Relaxed surfaces of GdLaAl2O6 (R32)

Miller indices refer to the conventional cell with roughly a = 5.3 Å, c = 12.9 Å. A slab's termination, or an adsorbate's site, needn't be the most stable one. Unless it was free, the lattice is the bulk crystal's, which may come from another functional.

A (10-14) slab (8 Al, 4 Gd, 4 La and 24 O atoms, net moment 28 μB), relaxed in r2SCAN with the first 16 atoms held:
40
Lattice="5.3328 0 0 0 7.5191 0 0 0 26.0084" pbc="T T F"
Al 0 1.81 11.677
O 0.322 3.692 11.679
Gd 2.666 3.692 11.679
Al 0 5.573 11.681
La 2.666 7.451 11.679
O 5.099 7.451 11.679
O 3.839 2.029 12.844
O 1.45 5.726 12.888
O 4.117 5.394 13.121
O 1.172 1.572 13.164
Al 2.666 1.791 14.332
La 0 3.669 14.329
O 2.432 3.669 14.329
Al 2.666 5.547 14.327
Gd 0 7.429 14.329
O 2.988 7.429 14.329
O 4.376 5.628 8.034
O 0.969 1.69 8.051
La 0.031 3.731 8.909
O 2.561 3.715 8.947
O 2.869 7.497 9.021
Gd 5.273 7.497 9.021
Al 2.457 1.806 9.098
Al 2.893 5.595 9.089
O 1.205 5.754 10.042
O 4.143 1.946 10.096
O 1.517 1.74 10.622
O 3.835 5.379 10.612
O 4.184 1.861 15.386
O 1.168 5.741 15.396
O 1.476 1.655 15.912
O 3.872 5.366 15.966
Al 5.123 1.795 16.91
Al 0.227 5.525 16.919
O 0.203 3.624 16.987
Gd 2.607 3.623 16.988
La 2.698 7.389 17.099
O 5.227 7.405 17.061
O 3.636 1.911 17.957
O 1.709 5.492 17.974

A (11-20) slab (8 Al, 4 Gd, 4 La and 24 O atoms, net moment 28 μB), relaxed in r2SCAN with the first 16 atoms held:
40
Lattice="5.3008 0 0 -0.0642 7.5188 0 0 0 26.0274" pbc="T T F"
O 2.618 3.759 11.336
Gd 0 0 11.659
Al 2.632 1.878 11.659
La -0.032 3.759 11.659
Al 2.604 5.641 11.659
O 2.65 0 11.893
O 1.191 2.045 12.875
O 4.045 5.474 12.875
O 3.797 2.107 13.153
O 1.439 5.412 13.153
O 0 0 14.003
La 2.65 0 14.325
Al -0.014 1.881 14.325
Gd 2.618 3.759 14.325
Al 5.25 5.638 14.325
O -0.032 3.759 14.559
O 3.595 2.006 8.023
O 1.641 5.513 8.023
O 0 0 8.741
La 2.65 0 8.797
Gd 2.618 3.759 9.002
Al 5.076 1.853 9.076
O -0.032 3.759 9.107
Al 0.16 5.666 9.076
O 1.438 1.77 10.053
O 3.799 5.749 10.053
O 4.152 1.684 10.616
O 1.085 5.834 10.616
O 1.484 1.798 15.396
O 3.753 5.721 15.396
O 4.114 1.707 15.942
O 1.123 5.812 15.942
Al 2.422 1.822 16.921
O 2.618 3.759 16.895
Al 2.815 5.697 16.921
Gd 0 0 17.115
La -0.032 3.759 17.055
O 2.65 0 17.183
O 0.943 1.852 17.992
O 4.293 5.667 17.992

A (01-18) slab (14 Al, 7 Gd, 7 La and 42 O atoms, net moment 49 μB), relaxed in r2SCAN with the first 26 atoms held:
70
Lattice="5.3328 0 0 0 13.0496 0 0 0 26.1955" pbc="T T F"
Al 0 3.211 11.573
La 0 6.473 11.571
O 2.901 6.473 11.571
Al 0 9.734 11.568
Gd 0 12.997 11.571
O 2.344 12.997 11.571
O 4.161 11.081 12.242
O 1.216 4.485 12.267
O 3.883 4.102 12.401
O 1.494 10.555 12.426
O 0.234 2.114 13.098
La 2.666 2.114 13.098
Al 2.666 5.376 13.095
Gd 2.666 8.639 13.098
O 5.011 8.639 13.098
Al 2.666 11.902 13.1
O 3.883 0.126 13.794
O 1.494 6.723 13.769
O 1.216 12.793 13.928
O 4.161 6.196 13.954
Al 0 1.017 14.622
Gd 0 4.28 14.625
O 2.344 4.28 14.625
Al 0 7.544 14.627
La 0 10.805 14.625
O 2.901 10.805 14.625
O 0.186 4.296 7.454
O 4.99 10.739 7.598
La 5.248 2.342 8.392
Gd 0.079 8.869 8.585
O 2.27 8.857 8.619
O 2.943 2.462 8.673
Al 0.057 5.479 8.669
Al 5.311 11.999 8.701
O 1.234 0.13 9.047
O 4.258 6.786 9.038
O 1.555 6.136 9.345
O 3.925 12.856 9.356
Al 2.658 1.088 9.925
Al 2.682 7.56 9.892
O 4.991 4.318 10.04
La 2.701 10.808 10.026
O 0.279 10.863 10.094
Gd 2.664 4.219 10.162
O 1.407 2.345 10.701
O 3.933 8.848 10.683
O 4.119 1.881 10.943
O 1.229 8.441 10.916
O 4.119 2.347 15.253
O 1.229 8.837 15.28
O 1.407 1.883 15.495
O 3.933 8.43 15.513
Gd 2.664 0.009 16.033
O 0.279 6.415 16.102
La 2.701 6.469 16.17
O 4.991 12.96 16.156
Al 2.658 3.141 16.271
Al 2.682 9.717 16.304
O 3.925 4.421 16.84
O 1.555 11.142 16.85
O 1.234 4.098 17.148
O 4.258 10.492 17.158
O 2.943 1.766 17.523
Al 5.311 5.279 17.495
Al 0.057 11.799 17.526
Gd 0.079 8.409 17.611
O 2.27 8.421 17.576
La 5.248 1.886 17.803
O 4.99 6.538 18.597
O 0.186 12.981 18.741

A (01-15) slab (10 Al, 5 Gd, 5 La and 30 O atoms, net moment 35 μB), relaxed in r2SCAN with the first 17 atoms held:
50
Lattice="5.3328 0 0 2.6664 8.8241 0 0 0 26.7952" pbc="T T F"
O 3.883 5.769 11.307
Al 2.666 7.144 11.77
O 6.827 8.587 12.2
La 2.666 3.932 12.337
O 5.567 3.932 12.337
O 4.161 8.101 12.473
Al 2.666 0.72 12.904
O 3.883 2.095 13.367
O 2.344 6.33 13.466
Gd 5.333 6.33 13.466
O 1.216 1.741 13.565
Al 5.333 3.115 14.028
O 4.161 4.559 14.459
La 2.666 8.728 14.595
O 5.567 8.728 14.595
O 1.494 4.072 14.731
Al 2.666 5.516 15.162
O 2.318 7.339 7.754
O 2.908 3.517 7.883
La 5.199 3.271 7.977
Al 5.289 0.001 8.562
O 1.193 1.275 8.573
O 3.893 1.022 8.917
O 5.006 5.455 8.896
Gd 2.691 5.571 8.981
Al 2.607 2.332 9.377
O 1.364 3.653 9.942
La 5.352 7.985 10.112
O 4.103 3.272 10.242
O 2.96 8.069 10.154
Al 5.311 4.735 10.647
O 6.584 6.123 11.002
O 2.324 1.449 11.108
Gd 5.336 1.599 11.359
O 3.936 6.879 15.485
O 4.985 2.288 15.658
Gd 2.64 2.199 15.822
O 6.609 6.579 15.851
Al 5.311 7.933 16.433
O 1.368 0.479 16.7
O 2.93 4.728 16.805
La 5.347 4.751 16.906
O 4.16 0.109 17.086
Al 5.276 1.583 17.319
O 1.282 2.811 17.751
Gd 2.691 6.919 17.917
O 4.9 6.879 17.896
O 4.012 2.709 18.07
Al 2.639 3.759 18.363
O 2.22 5.213 19.178
